Relaxed surfaces of Co4Ga3Ge (Im-3m)

Miller indices refer to the conventional cell with roughly a = 5.7 Å. A slab's termination, or an adsorbate's site, needn't be the most stable one. Unless it was free, the lattice is the bulk crystal's, which may come from another functional.

A (110) slab with S added as an adsorbate (Co16Ga12Ge4S, net moment 0.5 μB), relaxed in RPBE with the first 16 atoms held:
33
Lattice="5.8878 0 0 0 8.2216 0 0 0 20.1842" pbc="T T F"
Ge 0 3.849 5.618
Ga 2.944 3.849 5.586
Ga 0 7.96 5.586
Ge 2.944 7.96 5.618
Co 1.473 1.795 5.845
Co 4.415 1.795 5.845
Co 1.471 5.906 5.845
Co 4.417 5.906 5.845
Ga 0 1.791 7.815
Ga 2.944 1.791 7.815
Co 1.472 3.847 7.815
Co 4.416 3.847 7.815
Ga 0 5.902 7.815
Ga 2.944 5.902 7.815
Co 1.472 7.957 7.815
Co 4.416 7.957 7.815
Co 1.445 1.759 9.85
Ga 0 3.84 9.83
Ge 2.944 3.834 9.779
Co 1.472 5.915 9.813
Co 4.416 5.915 9.813
Co 4.442 1.759 9.85
Ga 2.944 7.947 9.899
Ge 0 7.952 9.858
Co 1.595 3.841 11.714
Co 4.293 3.841 11.714
Co 1.366 7.815 11.847
Co 4.522 7.815 11.847
Ga 2.944 1.699 12.042
Ga 0 5.698 12.031
Ga 0 2.073 12.211
Ga 2.944 5.903 12.164
S 0 0.192 13.532

A (110) slab with S added as an adsorbate (Co16Ga12Ge4S, net moment 0.6 μB), relaxed in RPBE with the first 16 atoms held:
33
Lattice="5.8878 0 0 0 8.2216 0 0 0 20.1842" pbc="T T F"
Ga 2.944 1.8 5.534
Ga 0 1.889 5.532
Ga 0 5.91 5.534
Ga 2.944 6 5.532
Co 1.523 3.897 5.892
Co 4.365 3.897 5.892
Co 1.421 8.008 5.892
Co 4.467 8.008 5.892
Co 1.472 1.844 7.815
Co 4.416 1.844 7.815
Ga 0 3.899 7.815
Ge 2.944 3.899 7.815
Co 1.472 5.955 7.815
Co 4.416 5.955 7.815
Ge 0 8.01 7.815
Ga 2.944 8.01 7.815
Ga 2.944 1.811 9.797
Ga 0 1.857 9.82
Co 1.504 3.908 9.807
Co 4.384 3.909 9.807
Co 1.435 7.983 9.848
Co 4.453 7.983 9.848
Ga 0 5.931 9.856
Ga 2.943 5.964 9.908
Co 1.544 1.853 11.755
Co 4.345 1.854 11.755
Ge 0 3.735 11.933
Co 1.383 5.8 11.889
Co 4.503 5.802 11.889
Ge 2.944 7.977 11.966
Ga 0.001 0.008 12.141
Ga 2.944 3.873 12.144
S -0.001 6.432 13.555

A (110) slab with S added as an adsorbate (Co16Ga12Ge4S, net moment 0.6 μB), relaxed in RPBE with the first 16 atoms held:
33
Lattice="5.8878 0 0 0 8.2216 0 0 0 20.1842" pbc="T T F"
Ge 0 3.849 5.618
Ga 2.944 3.849 5.586
Ga 0 7.96 5.586
Ge 2.944 7.96 5.618
Co 1.473 1.795 5.845
Co 4.415 1.795 5.845
Co 1.471 5.906 5.845
Co 4.417 5.906 5.845
Ga 0 1.791 7.815
Ga 2.944 1.791 7.815
Co 1.472 3.847 7.815
Co 4.416 3.847 7.815
Ga 0 5.902 7.815
Ga 2.944 5.902 7.815
Co 1.472 7.957 7.815
Co 4.416 7.957 7.815
Co 1.48 1.812 9.813
Co 4.408 1.812 9.813
Co 1.463 5.879 9.844
Co 4.424 5.879 9.844
Ge 0 7.951 9.815
Ga 2.944 7.955 9.798
Ge 2.943 3.843 9.891
Ga 0 3.857 9.87
Co 1.487 7.949 11.706
Co 4.403 7.949 11.706
Co 1.449 3.724 11.853
Co 4.434 3.725 11.851
Ga 0 1.668 12.027
Ga 2.945 5.904 12.054
Ga 2.944 1.715 12.15
Ga 0.002 6.128 12.304
S 5.885 4.187 13.534
